Relaxed structures from a DFT study of CH3C(C)CH adsorbed on Ru(0001) precovered with 2.0 CN per nm²

They can include metastable forms and reference structures, such as a clean host or a free molecule. Learned potentials proposed many of the starting structures, and made any amorphous part.

A slab (C6H4N2Ru64), relaxed in rev-vdW-DF2 with the first 32 atoms held:
76
Lattice="10.8425 0 0 -5.4212 9.3898 0 0 0 25" pbc="T T F"
Ru 0 1.565 6
Ru 2.711 1.565 6
Ru 5.421 1.565 6
Ru 8.132 1.565 6
Ru -1.355 3.912 6
Ru 1.355 3.912 6
Ru 4.066 3.912 6
Ru 6.777 3.912 6
Ru -2.711 6.26 6
Ru 0 6.26 6
Ru 2.711 6.26 6
Ru 5.421 6.26 6
Ru -4.066 8.607 6
Ru -1.355 8.607 6
Ru 1.355 8.607 6
Ru 4.066 8.607 6
Ru 1.355 0.783 8.138
Ru 4.066 0.783 8.138
Ru 6.777 0.783 8.138
Ru 9.487 0.783 8.138
Ru 0 3.13 8.138
Ru 2.711 3.13 8.138
Ru 5.421 3.13 8.138
Ru 8.132 3.13 8.138
Ru -1.355 5.477 8.138
Ru 1.355 5.477 8.138
Ru 4.066 5.477 8.138
Ru 6.777 5.477 8.138
Ru -2.711 7.825 8.138
Ru 0 7.825 8.138
Ru 2.711 7.825 8.138
Ru 5.421 7.825 8.138
Ru 5.422 1.571 10.25
Ru 4.067 8.609 10.244
Ru 0.016 1.554 10.267
Ru 2.715 1.565 10.283
Ru 8.144 1.57 10.271
Ru -1.347 3.91 10.278
Ru 1.371 3.893 10.254
Ru 4.067 3.91 10.284
Ru 6.788 3.914 10.268
Ru -2.71 6.254 10.251
Ru -0.011 6.255 10.272
Ru 2.725 6.261 10.263
Ru 5.442 6.254 10.269
Ru -4.059 8.599 10.271
Ru -1.358 8.595 10.282
Ru 1.357 8.598 10.273
Ru 1.396 0.735 12.324
Ru 6.773 0.765 12.337
Ru 8.173 3.146 12.333
Ru 4.114 5.473 12.321
Ru 6.817 5.462 12.328
Ru -2.738 7.812 12.319
Ru 0.013 7.825 12.338
Ru 2.727 7.8 12.341
Ru 4.033 0.746 12.372
Ru 9.49 0.821 12.387
Ru -0.084 3.069 12.376
Ru 2.735 3.109 12.412
Ru 5.414 3.176 12.398
Ru -1.352 5.455 12.418
Ru 1.374 5.539 12.353
Ru 5.451 7.787 12.366
C 1.289 3.86 13.584
C 5.425 1.792 13.799
C 4.087 8.826 13.798
C -0.073 5.819 14.008
N 5.432 0.636 14.247
N 4.034 7.667 14.239
C 0.993 4.963 14.47
H -0.222 6.724 14.633
H 2.848 4.907 15.567
C 1.816 5.266 15.689
H 1.839 6.346 15.893
H 1.377 4.752 16.56

A slab (C6H4N2Ru64), relaxed in rev-vdW-DF2 with the first 32 atoms held:
76
Lattice="10.8425 0 0 -5.4212 9.3898 0 0 0 25" pbc="T T F"
Ru 0 1.565 6
Ru 2.711 1.565 6
Ru 5.421 1.565 6
Ru 8.132 1.565 6
Ru -1.355 3.912 6
Ru 1.355 3.912 6
Ru 4.066 3.912 6
Ru 6.777 3.912 6
Ru -2.711 6.26 6
Ru 0 6.26 6
Ru 2.711 6.26 6
Ru 5.421 6.26 6
Ru -4.066 8.607 6
Ru -1.355 8.607 6
Ru 1.355 8.607 6
Ru 4.066 8.607 6
Ru 1.355 0.783 8.138
Ru 4.066 0.783 8.138
Ru 6.777 0.783 8.138
Ru 9.487 0.783 8.138
Ru 0 3.13 8.138
Ru 2.711 3.13 8.138
Ru 5.421 3.13 8.138
Ru 8.132 3.13 8.138
Ru -1.355 5.477 8.138
Ru 1.355 5.477 8.138
Ru 4.066 5.477 8.138
Ru 6.777 5.477 8.138
Ru -2.711 7.825 8.138
Ru 0 7.825 8.138
Ru 2.711 7.825 8.138
Ru 5.421 7.825 8.138
Ru 1.353 3.902 10.25
Ru -1.345 8.61 10.245
Ru -0.004 1.576 10.261
Ru 2.701 1.561 10.271
Ru 5.421 1.566 10.266
Ru 8.134 1.567 10.274
Ru -1.328 3.902 10.303
Ru 4.076 3.914 10.271
Ru 6.782 3.912 10.275
Ru -2.717 6.251 10.272
Ru -0.012 6.258 10.252
Ru 2.729 6.256 10.257
Ru 5.432 6.262 10.259
Ru -4.057 8.597 10.27
Ru 1.366 8.606 10.274
Ru 4.068 8.595 10.279
Ru 1.334 0.724 12.338
Ru 6.799 0.798 12.317
Ru 5.417 3.132 12.33
Ru 8.111 3.14 12.332
Ru -1.389 5.468 12.327
Ru 1.336 5.546 12.346
Ru 6.74 5.454 12.325
Ru -0.01 7.817 12.346
Ru 2.688 7.845 12.34
Ru 5.446 7.803 12.321
Ru 9.433 0.742 12.355
Ru 4.062 0.835 12.385
Ru 2.805 3.101 12.375
Ru 4.088 5.464 12.415
Ru -2.72 7.771 12.354
Ru -0.02 3.138 12.564
C 1.512 3.957 13.614
C -0.123 1.629 13.815
C -1.368 8.838 13.791
C 2.808 5.947 13.964
N -1.384 7.678 14.233
N 0.06 0.487 14.261
C 1.766 5.085 14.474
H 2.948 6.88 14.558
H -0.051 4.939 15.616
C 0.945 5.398 15.689
H 0.825 6.482 15.821
H 1.448 4.989 16.581

A slab (C6H4N2Ru64), relaxed in rev-vdW-DF2 with the first 32 atoms held:
76
Lattice="10.8425 0 0 -5.4212 9.3898 0 0 0 25" pbc="T T F"
Ru 0 1.565 6
Ru 2.711 1.565 6
Ru 5.421 1.565 6
Ru 8.132 1.565 6
Ru -1.355 3.912 6
Ru 1.355 3.912 6
Ru 4.066 3.912 6
Ru 6.777 3.912 6
Ru -2.711 6.26 6
Ru 0 6.26 6
Ru 2.711 6.26 6
Ru 5.421 6.26 6
Ru -4.066 8.607 6
Ru -1.355 8.607 6
Ru 1.355 8.607 6
Ru 4.066 8.607 6
Ru 1.355 0.783 8.138
Ru 4.066 0.783 8.138
Ru 6.777 0.783 8.138
Ru 9.487 0.783 8.138
Ru 0 3.13 8.138
Ru 2.711 3.13 8.138
Ru 5.421 3.13 8.138
Ru 8.132 3.13 8.138
Ru -1.355 5.477 8.138
Ru 1.355 5.477 8.138
Ru 4.066 5.477 8.138
Ru 6.777 5.477 8.138
Ru -2.711 7.825 8.138
Ru 0 7.825 8.138
Ru 2.711 7.825 8.138
Ru 5.421 7.825 8.138
Ru 5.42 1.559 10.25
Ru -2.707 6.257 10.249
Ru 5.441 6.253 10.248
Ru 0.015 1.554 10.266
Ru 2.704 1.565 10.274
Ru 8.142 1.556 10.274
Ru -1.356 3.913 10.286
Ru 1.37 3.9 10.25
Ru 4.057 3.906 10.278
Ru 6.783 3.911 10.265
Ru -0.007 6.251 10.268
Ru 2.732 6.257 10.261
Ru -4.059 8.6 10.271
Ru -1.353 8.599 10.278
Ru 1.357 8.601 10.291
Ru 4.072 8.611 10.265
Ru 1.357 0.729 12.329
Ru 9.507 0.803 12.33
Ru 5.422 3.122 12.347
Ru 8.163 3.138 12.332
Ru 4.082 5.5 12.338
Ru -2.697 7.85 12.32
Ru 0 7.824 12.341
Ru 2.721 7.853 12.319
Ru 4.005 0.759 12.393
Ru 6.815 0.789 12.365
Ru -0.081 3.062 12.374
Ru 2.723 3.123 12.411
Ru -1.342 5.467 12.412
Ru 6.84 5.456 12.379
Ru 1.377 5.565 12.357
Ru 5.408 7.858 12.362
C 1.286 3.873 13.58
C 5.21 1.424 13.802
C 5.658 6.157 13.792
C -0.075 5.825 14.009
N 6.206 2.013 14.248
N 4.637 6.695 14.247
C 0.983 4.963 14.475
H -0.235 6.721 14.643
H 2.824 4.901 15.591
C 1.787 5.239 15.711
H 1.789 6.31 15.957
H 1.344 4.689 16.558

A slab (C6H4N2Ru64), relaxed in rev-vdW-DF2 with the first 32 atoms held:
76
Lattice="10.8425 0 0 -5.4212 9.3898 0 0 0 25" pbc="T T F"
Ru 0 1.565 6
Ru 2.711 1.565 6
Ru 5.421 1.565 6
Ru 8.132 1.565 6
Ru -1.355 3.912 6
Ru 1.355 3.912 6
Ru 4.066 3.912 6
Ru 6.777 3.912 6
Ru -2.711 6.26 6
Ru 0 6.26 6
Ru 2.711 6.26 6
Ru 5.421 6.26 6
Ru -4.066 8.607 6
Ru -1.355 8.607 6
Ru 1.355 8.607 6
Ru 4.066 8.607 6
Ru 1.355 0.783 8.138
Ru 4.066 0.783 8.138
Ru 6.777 0.783 8.138
Ru 9.487 0.783 8.138
Ru 0 3.13 8.138
Ru 2.711 3.13 8.138
Ru 5.421 3.13 8.138
Ru 8.132 3.13 8.138
Ru -1.355 5.477 8.138
Ru 1.355 5.477 8.138
Ru 4.066 5.477 8.138
Ru 6.777 5.477 8.138
Ru -2.711 7.825 8.138
Ru 0 7.825 8.138
Ru 2.711 7.825 8.138
Ru 5.421 7.825 8.138
Ru 1.369 3.897 10.247
Ru 0.018 1.544 10.276
Ru 2.705 1.562 10.275
Ru 5.42 1.574 10.252
Ru 8.147 1.563 10.273
Ru -1.349 3.913 10.28
Ru 4.064 3.913 10.267
Ru 6.784 3.901 10.266
Ru -2.704 6.253 10.259
Ru -0.012 6.254 10.283
Ru 2.732 6.26 10.268
Ru 5.436 6.252 10.255
Ru -4.057 8.604 10.273
Ru -1.339 8.611 10.254
Ru 1.368 8.596 10.276
Ru 4.06 8.607 10.263
Ru 1.358 0.761 12.337
Ru 9.483 0.782 12.327
Ru 8.171 3.132 12.329
Ru 4.087 5.482 12.326
Ru 6.762 5.454 12.349
Ru 0.01 7.835 12.334
Ru 2.73 7.825 12.32
Ru 5.395 7.792 12.349
Ru 6.809 0.744 12.358
Ru 4.036 0.759 12.354
Ru -0.101 3.047 12.377
Ru 2.729 3.107 12.405
Ru 5.397 3.154 12.383
Ru -1.326 5.439 12.415
Ru 1.375 5.559 12.376
Ru -2.707 7.836 12.358
C 1.29 3.837 13.573
C 5.444 1.775 13.791
C -3.829 7.169 13.841
C -0.09 5.761 14.037
N 5.417 0.616 14.234
N 6.034 6.572 14.284
C 0.981 4.913 14.483
H -0.277 6.642 14.681
H 2.843 4.892 15.568
C 1.793 5.179 15.718
H 1.742 6.239 16.005
H 1.396 4.576 16.552

A slab (C6H4N2Ru64), relaxed in rev-vdW-DF2 with the first 32 atoms held:
76
Lattice="10.8425 0 0 -5.4212 9.3898 0 0 0 25" pbc="T T F"
Ru 0 1.565 6
Ru 2.711 1.565 6
Ru 5.421 1.565 6
Ru 8.132 1.565 6
Ru -1.355 3.912 6
Ru 1.355 3.912 6
Ru 4.066 3.912 6
Ru 6.777 3.912 6
Ru -2.711 6.26 6
Ru 0 6.26 6
Ru 2.711 6.26 6
Ru 5.421 6.26 6
Ru -4.066 8.607 6
Ru -1.355 8.607 6
Ru 1.355 8.607 6
Ru 4.066 8.607 6
Ru 1.355 0.783 8.138
Ru 4.066 0.783 8.138
Ru 6.777 0.783 8.138
Ru 9.487 0.783 8.138
Ru 0 3.13 8.138
Ru 2.711 3.13 8.138
Ru 5.421 3.13 8.138
Ru 8.132 3.13 8.138
Ru -1.355 5.477 8.138
Ru 1.355 5.477 8.138
Ru 4.066 5.477 8.138
Ru 6.777 5.477 8.138
Ru -2.711 7.825 8.138
Ru 0 7.825 8.138
Ru 2.711 7.825 8.138
Ru 5.421 7.825 8.138
Ru 1.37 3.901 10.249
Ru 6.782 3.89 10.241
Ru 0.02 1.546 10.276
Ru 2.706 1.565 10.279
Ru 5.419 1.572 10.252
Ru 8.148 1.566 10.273
Ru -1.353 3.916 10.278
Ru 4.067 3.917 10.264
Ru -2.709 6.244 10.259
Ru 5.434 6.248 10.274
Ru -0.01 6.252 10.286
Ru 2.734 6.262 10.268
Ru -4.063 8.601 10.255
Ru -1.347 8.606 10.277
Ru 1.367 8.597 10.276
Ru 4.058 8.604 10.261
Ru 1.362 0.752 12.334
Ru 4.045 0.773 12.349
Ru 9.477 0.794 12.324
Ru 8.171 3.139 12.326
Ru 4.078 5.483 12.333
Ru 0.018 7.842 12.337
Ru 2.746 7.826 12.322
Ru -2.736 7.854 12.331
Ru 6.812 0.749 12.359
Ru -0.097 3.059 12.373
Ru 2.732 3.122 12.406
Ru 5.403 3.172 12.39
Ru -1.32 5.449 12.413
Ru 6.794 5.438 12.376
Ru 1.383 5.567 12.38
Ru 5.422 7.848 12.353
C 1.288 3.847 13.576
C 5.444 1.78 13.788
C 6.792 6.766 13.838
C -0.087 5.778 14.035
N 5.427 0.622 14.234
N -4.047 7.918 14.272
C 0.976 4.922 14.486
H -0.272 6.659 14.681
H 2.816 4.848 15.604
C 1.775 5.179 15.732
H 1.761 6.244 16.002
H 1.341 4.604 16.566
